Relaxed surfaces of YHfF7 (P21)

Miller indices refer to the conventional cell with roughly a = 6.0 Å, b = 5.7 Å, c = 8.2 Å, beta = 102.6°. A slab's termination, or an adsorbate's site, needn't be the most stable one. Unless it was free, the lattice is the bulk crystal's, which may come from another functional.

A (001) slab (28 F, 4 Hf and 4 Y atoms), relaxed in r2SCAN:
36
Lattice="5.7486 0 0 0 6.0215 0 0 0 31.6415" pbc="T T F"
F 2.819 2.426 7.614
F 4.434 0.949 9.45
F 1.51 0.839 9.515
Hf 2.915 2.319 9.503
F 4.356 3.767 9.603
F 1.549 3.829 9.741
Y 5.74 5.363 10.421
F 2.961 2.125 11.554
F 3.982 5.664 11.675
F 1.082 0.209 12.046
F 0.092 3.745 12.044
Y 2.882 0.591 13.291
F 4.418 2.183 13.862
F 1.42 2.149 13.962
Hf 0.066 3.624 14.049
F 1.654 4.852 14.143
F 4.504 5.129 14.155
F 2.898 0.717 15.613
F 0.024 3.453 16.029
F 1.629 5.062 17.487
F 4.528 5.339 17.498
Hf 2.94 0.546 17.593
F 4.294 2.021 17.679
F 1.544 1.987 17.78
Y 0.008 3.579 18.351
F 2.967 0.424 19.597
F 3.956 3.961 19.595
F 1.107 4.527 19.966
F 0.087 2.045 20.087
Y 2.866 4.828 21.221
F 4.423 0.34 21.901
F 1.482 0.402 22.039
Hf 0.041 1.851 22.139
F 4.384 3.331 22.127
F 1.56 3.221 22.192
F 5.693 1.743 24.028
